Relaxed structures: Fm-3m GeTe(110) on F-43m TiNiSn(110)

3 cells of GeTe(110) on 3 of TiNiSn(110), with [1-1-2] along [1-1-2]; the film is strained by −0.9% and −0.9% in the plane and +0.5% along its normal. The learned potential PET-MAD placed the film on the substrate, for up to three pairs of terminations. DFT then relaxed up to 6 Å on each side of the interface, with the rest of the substrate held and the rest of the film rigid, and the same atoms of each slab alone.

The interface (33 Ge, 33 Ni, 33 Sn, 33 Te and 33 Ti atoms), relaxed in r2SCAN+rVV10:
165
Lattice="4.1671 5.8931 0 -8.3341 5.8931 0 0 0 57.6" pbc="T T F"
Sn 0.001 2.871 6.61
Sn -4.166 8.764 6.61
Sn 0.001 8.764 6.61
Ni -2.083 4.353 6.885
Ni 2.085 4.353 6.885
Ti -4.166 5.792 6.897
Ti 0.001 5.792 6.897
Ni -2.083 10.246 6.885
Ti -4.166 11.685 6.897
Ni 0 1.463 8.833
Ti -2.081 2.945 8.802
Ni -4.167 7.356 8.833
Ni 0 7.356 8.833
Ti -6.248 8.838 8.802
Ti -2.081 8.838 8.802
Sn -6.25 5.905 8.872
Sn -2.083 5.905 8.872
Sn 2.084 5.905 8.872
Ti 0.001 0.003 10.931
Sn -4.167 2.948 10.909
Sn 0 2.948 10.909
Ni -2.083 4.418 10.928
Ni 2.084 4.418 10.928
Ti -4.166 5.896 10.931
Ti 0.001 5.896 10.931
Sn -4.167 8.841 10.909
Ni -2.083 10.311 10.928
Ni 0 1.473 12.993
Ti -2.083 2.947 12.993
Ti 2.084 2.947 12.993
Sn -6.251 5.893 12.993
Sn -2.083 5.893 12.993
Sn 2.083 5.893 12.993
Ni -4.167 7.366 12.993
Ni 0 7.366 12.993
Ti -2.083 8.84 12.993
Ti 0 0 15.077
Sn -4.167 2.947 15.077
Sn 0 2.947 15.077
Ni -6.251 4.42 15.077
Ni -2.084 4.42 15.077
Ni 2.083 4.42 15.077
Ti -4.167 5.893 15.077
Ti 0 5.893 15.077
Sn -4.167 8.84 15.077
Ni 0 1.473 17.161
Ti -2.083 2.947 17.161
Ti 2.084 2.947 17.161
Sn -6.251 5.893 17.161
Sn -2.083 5.893 17.161
Sn 2.083 5.893 17.161
Ni -4.167 7.366 17.161
Ni 0 7.366 17.161
Ti -2.083 8.84 17.161
Ti 0 0 19.244
Sn -4.167 2.947 19.244
Sn 0 2.947 19.244
Ni -6.251 4.42 19.244
Ni -2.084 4.42 19.244
Ni 2.083 4.42 19.244
Ti -4.167 5.893 19.244
Ti 0 5.893 19.244
Sn -4.167 8.84 19.244
Ni 0 1.473 21.328
Ti -2.083 2.947 21.328
Ti 2.084 2.947 21.328
Sn -6.251 5.893 21.328
Sn -2.083 5.893 21.328
Sn 2.083 5.893 21.328
Ni -4.167 7.366 21.328
Ni 0 7.366 21.328
Ti -2.083 8.84 21.328
Sn -0.003 2.939 23.416
Sn -4.174 2.956 23.39
Ni -2.081 4.407 23.379
Ni 2.087 4.413 23.408
Ti -4.182 5.881 23.404
Ti 0.015 5.897 23.398
Ti 4.163 5.893 23.422
Sn -4.163 8.838 23.413
Ni -2.089 10.315 23.42
Sn -2.069 5.906 25.405
Ni -0.009 7.38 25.442
Ni 0.002 1.467 25.528
Ti 2.071 2.935 25.475
Ti -2.119 2.956 25.484
Sn -6.272 5.869 25.526
Sn 2.093 5.91 25.487
Ni -4.168 7.319 25.459
Ti -2.06 8.821 25.504
Ni -2.087 4.415 27.425
Sn 0.016 3.081 27.469
Ti -0.078 5.928 27.547
Sn -4.222 8.817 27.471
Ni 2.091 4.499 27.552
Ti -4.016 5.781 27.573
Ni -2.095 10.303 27.601
Sn 0.059 8.735 27.651
Ti -0.039 0.029 27.777
Ge -6.081 6.881 28.581
Ge 1.636 6 29.347
Te -1.967 5.973 29.552
Ge -4.913 4.606 29.793
Te -0.708 1.858 30.008
Te -3.357 10.019 30.014
Ge -1.485 4.139 31.792
Te -4.014 2.975 31.892
Te 1.567 4.925 31.902
Te -5.433 6.979 31.894
Ge -2.808 7.863 32.002
Ge 0.02 0.053 32.143
Ge -4.775 4.904 33.875
Ge 0.806 6.828 33.948
Te -1.914 5.968 33.985
Ge -6.14 8.749 33.996
Te -0.512 2.043 34.073
Te -3.3 9.879 34.059
Te -4.003 3.044 36.146
Ge -1.225 4.026 36.146
Te 1.553 5.008 36.146
Ge -8.17 5.99 36.146
Te -5.392 6.973 36.146
Ge -2.614 7.955 36.146
Te -0.53 2.062 38.26
Ge -4.697 5.008 38.26
Te -1.919 5.99 38.26
Ge 0.859 6.973 38.26
Ge -6.086 8.937 38.26
Te -3.308 9.919 38.26
Te -4.003 3.044 40.373
Ge -1.225 4.026 40.373
Te 1.553 5.008 40.373
Ge -8.17 5.99 40.373
Te -5.392 6.973 40.373
Ge -2.614 7.955 40.373
Te -0.53 2.062 42.486
Ge -4.697 5.008 42.486
Te -1.919 5.99 42.486
Ge 0.859 6.973 42.486
Ge -6.086 8.937 42.486
Te -3.308 9.919 42.486
Te -4.003 3.044 44.6
Ge -1.225 4.026 44.6
Te 1.553 5.008 44.6
Ge -8.17 5.99 44.6
Te -5.392 6.973 44.6
Ge -2.614 7.955 44.6
Ge 2.108 2.996 46.548
Ge -4.837 4.96 46.548
Ge 0.719 6.925 46.548
Te -0.496 2.077 46.645
Te -1.885 6.005 46.645
Te -3.274 9.934 46.645
Te -4.051 3.024 48.837
Te 1.505 4.989 48.837
Te -5.44 6.953 48.837
Ge -1.195 4.034 49.099
Ge -8.14 5.999 49.099
Ge -2.584 7.963 49.099
Ge -4.586 5.044 50.681
Ge 0.97 7.008 50.681
Ge -5.975 8.973 50.681
Te -0.628 2.028 50.997
Te -2.017 5.956 50.997
Te -3.406 9.885 50.997

The strained slab of Fm-3m GeTe(110) alone (33 Ge and 33 Te atoms), relaxed in r2SCAN+rVV10:
66
Lattice="4.1671 5.8931 0 -8.3341 5.8931 0 0 0 34.56" pbc="T T F"
Te -0.534 2.03 6.682
Te -1.923 5.958 6.682
Te -3.312 9.887 6.682
Ge 2.009 2.92 6.962
Ge -4.936 4.885 6.962
Ge 0.62 6.849 6.962
Ge -1.351 3.959 8.564
Ge -8.297 5.923 8.564
Ge -2.741 7.888 8.563
Te -4.015 2.996 8.809
Te 1.541 4.96 8.809
Te -5.404 6.925 8.809
Te -0.567 2.009 10.982
Te -1.956 5.938 10.982
Te -3.345 9.867 10.982
Ge 1.995 2.925 11.083
Ge -4.95 4.889 11.083
Ge 0.606 6.853 11.083
Te -4.064 2.987 13.042
Ge -1.287 3.969 13.042
Te 1.492 4.951 13.042
Ge -8.232 5.934 13.042
Te -5.454 6.916 13.042
Ge -2.675 7.898 13.042
Te -0.592 2.005 15.156
Ge -4.759 4.951 15.156
Te -1.981 5.933 15.156
Ge 0.797 6.916 15.156
Ge -6.148 8.88 15.156
Te -3.37 9.862 15.156
Te -4.064 2.987 17.269
Ge -1.287 3.969 17.269
Te 1.492 4.951 17.269
Ge -8.232 5.934 17.269
Te -5.454 6.916 17.269
Ge -2.675 7.898 17.269
Te -0.592 2.005 19.382
Ge -4.759 4.951 19.382
Te -1.981 5.933 19.382
Ge 0.797 6.916 19.382
Ge -6.148 8.88 19.382
Te -3.37 9.862 19.382
Te -4.064 2.987 21.496
Ge -1.287 3.969 21.496
Te 1.492 4.951 21.496
Ge -8.232 5.934 21.496
Te -5.454 6.916 21.496
Ge -2.675 7.898 21.496
Ge 2.046 2.939 23.444
Ge -4.899 4.904 23.444
Ge 0.657 6.868 23.444
Te -0.558 2.02 23.54
Te -1.947 5.948 23.54
Te -3.336 9.877 23.54
Te -4.112 2.967 25.732
Te 1.444 4.932 25.732
Te -5.501 6.896 25.732
Ge -1.257 3.977 25.994
Ge -8.202 5.942 25.994
Ge -2.646 7.906 25.994
Ge -4.648 4.987 27.577
Ge 0.908 6.951 27.577
Ge -6.037 8.916 27.577
Te -0.689 1.971 27.893
Te -2.078 5.899 27.893
Te -3.467 9.828 27.893
